Relaxed surfaces of Sc5Se6 (C2/m)

Miller indices refer to the conventional cell with roughly a = 6.7 Å, b = 11.5 Å, c = 6.7 Å, beta = 109.6°. A slab's termination, or an adsorbate's site, needn't be the most stable one. Unless it was free, the lattice is the bulk crystal's, which may come from another functional.

A (10-1) slab with Sc4Se8 beyond the crystal's formula (Sc44Se56), relaxed in r2SCAN:
100
Lattice="7.6765 0 0 0 22.9947 0 0 0 25.8313" pbc="T T F"
Se 7.628 22.579 6.728
Se 7.669 11.606 7.048
Se 3.851 11.592 7.311
Se 3.847 7.915 7.381
Se 7.675 7.887 7.398
Se 0.032 15.327 7.438
Se 3.798 15.299 7.446
Se 3.759 19.148 7.41
Se 3.838 22.846 7.442
Se 0.022 19.058 7.493
Sc 5.789 21.081 7.548
Sc 1.903 9.653 7.631
Sc 5.785 9.658 7.64
Sc 1.832 21.119 7.579
Sc 1.894 13.444 7.707
Sc 5.781 13.486 7.688
Sc 1.924 17.233 7.717
Se 1.913 5.685 9.935
Sc 3.837 0.11 10.049
Sc 3.815 7.597 10.049
Se 1.917 1.976 10.134
Se 5.748 1.999 10.14
Se 5.769 5.71 10.072
Sc 0.034 7.604 10.06
Se 1.917 9.604 10.211
Se 5.76 9.584 10.222
Sc 3.852 11.551 10.156
Sc 3.85 15.333 10.232
Sc 7.658 15.331 10.21
Se 5.752 17.226 10.177
Sc 3.843 19.129 10.152
Sc 7.656 19.117 10.164
Se 1.907 21.098 10.231
Se 5.763 21.091 10.206
Se 1.889 13.388 10.274
Se 5.796 13.387 10.259
Se 1.914 17.233 10.336
Sc 0.023 3.842 10.392
Sc 3.816 3.863 10.385
Se 3.831 7.651 12.832
Se 3.833 0.003 12.856
Sc 1.916 1.895 12.859
Sc 5.756 1.896 12.874
Sc 5.768 5.77 12.89
Se 0.014 7.655 12.853
Sc 1.92 9.59 12.891
Sc 5.757 9.599 12.923
Se 0.004 11.5 12.903
Se 3.827 11.495 12.928
Sc 1.911 13.405 12.94
Sc 5.75 13.396 12.909
Sc 5.74 17.225 12.941
Se 0.004 19.141 12.861
Se 3.818 19.144 12.852
Se 0.013 3.85 12.979
Se 3.827 3.854 12.971
Se 0 15.344 12.999
Se 3.817 15.339 12.978
Sc 1.915 21.1 12.972
Sc 5.751 21.099 12.957
Se 7.674 22.991 12.976
Sc 0.015 19.131 15.446
Sc 3.808 19.153 15.439
Se 1.917 5.762 15.495
Se 1.924 1.897 15.601
Se 5.745 1.904 15.625
Sc 3.85 7.664 15.621
Sc 7.657 7.662 15.6
Se 1.942 9.607 15.557
Se 5.712 9.608 15.572
Se 1.914 13.391 15.62
Se 5.747 13.411 15.61
Sc 3.852 3.878 15.667
Sc 7.664 3.866 15.68
Se 5.755 5.768 15.654
Sc 7.655 11.444 15.675
Se 1.914 21.019 15.697
Se 5.76 20.995 15.691
Sc 0.016 15.398 15.782
Sc 3.797 15.391 15.772
Se 5.739 17.285 15.759
Sc 7.671 22.884 15.782
Se 1.918 17.31 15.896
Sc 1.907 5.762 18.114
Sc 5.726 9.509 18.143
Sc 1.937 9.551 18.124
Sc 1.928 13.341 18.2
Sc 5.723 13.337 18.191
Sc 1.999 1.876 18.252
Sc 5.719 1.913 18.283
Se 3.809 3.937 18.338
Se 7.67 0.149 18.389
Se 0.072 3.847 18.421
Se 0.033 7.695 18.385
Se 3.799 7.668 18.393
Se 3.833 15.107 18.433
Se 7.657 11.403 18.52
Se 7.661 15.08 18.45
Se 3.839 11.389 18.783
Se 3.88 0.416 19.103

A (10-1) slab with Sc4Se6 beyond the crystal's formula (Sc44Se54), relaxed in r2SCAN:
98
Lattice="7.6765 0 0 0 22.9947 0 0 0 25.8313" pbc="T T F"
Se 7.634 11.631 7.046
Se 3.814 11.61 7.306
Se 0.083 19.35 7.334
Se 3.928 22.754 7.334
Se 3.826 7.933 7.364
Se 7.652 7.91 7.382
Se 7.644 15.361 7.434
Se 3.871 18.878 7.406
Se 3.747 15.305 7.454
Sc 1.881 9.68 7.626
Sc 5.758 9.684 7.632
Sc 1.851 13.466 7.717
Sc 5.732 13.5 7.696
Sc 1.85 17.206 7.776
Sc 2.227 20.83 7.779
Sc 5.547 20.761 7.777
Se 1.912 5.688 9.892
Sc 0.029 7.614 10.04
Sc 3.807 7.608 10.026
Sc 3.869 0.084 10.076
Se 1.934 1.968 10.096
Se 5.75 2.007 10.096
Se 5.765 5.716 10.067
Sc 0.023 19.159 10.135
Se 1.906 9.609 10.206
Se 5.75 9.593 10.212
Sc 3.833 11.557 10.154
Sc 7.651 15.344 10.207
Sc 3.819 15.363 10.223
Se 5.758 17.244 10.195
Sc 3.82 19.133 10.201
Se 1.872 13.399 10.284
Se 5.769 13.41 10.266
Se 1.906 21.144 10.288
Se 5.784 21.102 10.297
Sc 0.034 3.849 10.379
Sc 3.813 3.87 10.387
Se 1.888 17.232 10.394
Sc 1.898 1.901 12.839
Se 0.01 7.657 12.843
Se 3.836 7.655 12.817
Se 3.836 0.018 12.854
Sc 5.775 1.909 12.854
Se 0.024 3.865 12.94
Sc 5.765 5.764 12.89
Sc 1.917 9.597 12.883
Sc 5.759 9.605 12.914
Se 0.003 11.501 12.9
Se 3.828 11.493 12.932
Sc 1.914 13.398 12.948
Sc 5.748 13.39 12.917
Sc 5.742 17.231 12.942
Se 0.003 19.146 12.864
Se 3.807 19.129 12.891
Se 3.828 3.849 12.967
Se 3.821 15.338 12.988
Se 7.671 15.34 13.014
Sc 1.933 21.094 12.992
Sc 5.732 21.086 12.977
Se 7.672 22.977 12.977
Se 1.943 5.763 15.437
Sc 0.018 19.124 15.444
Se 1.924 1.851 15.543
Se 5.723 1.893 15.534
Se 1.959 9.595 15.547
Sc 3.797 19.145 15.453
Sc 0.011 3.862 15.631
Se 5.749 5.75 15.637
Sc 0.012 7.632 15.609
Sc 3.857 7.651 15.624
Se 5.739 9.585 15.565
Se 1.925 13.386 15.625
Se 5.757 13.401 15.619
Sc 3.808 3.836 15.696
Sc 7.674 11.438 15.678
Se 1.897 21.026 15.736
Se 5.757 20.987 15.735
Sc 0.024 15.387 15.805
Sc 3.802 15.381 15.792
Se 5.743 17.279 15.764
Sc 7.638 22.91 15.755
Se 1.919 17.307 15.939
Sc 1.604 2.165 18.052
Sc 5.96 2.234 18.055
Sc 1.981 5.789 18.056
Sc 1.98 9.529 18.114
Sc 5.775 9.495 18.135
Sc 1.95 13.315 18.205
Sc 5.749 13.31 18.199
Se 7.636 4.117 18.425
Se 3.863 7.634 18.397
Se 0.084 7.69 18.378
Se 3.855 15.085 18.45
Se 7.58 0.241 18.498
Se 3.748 3.645 18.497
Se 0.017 11.385 18.525
Se 0.005 15.062 18.467
Se 3.874 11.364 18.785
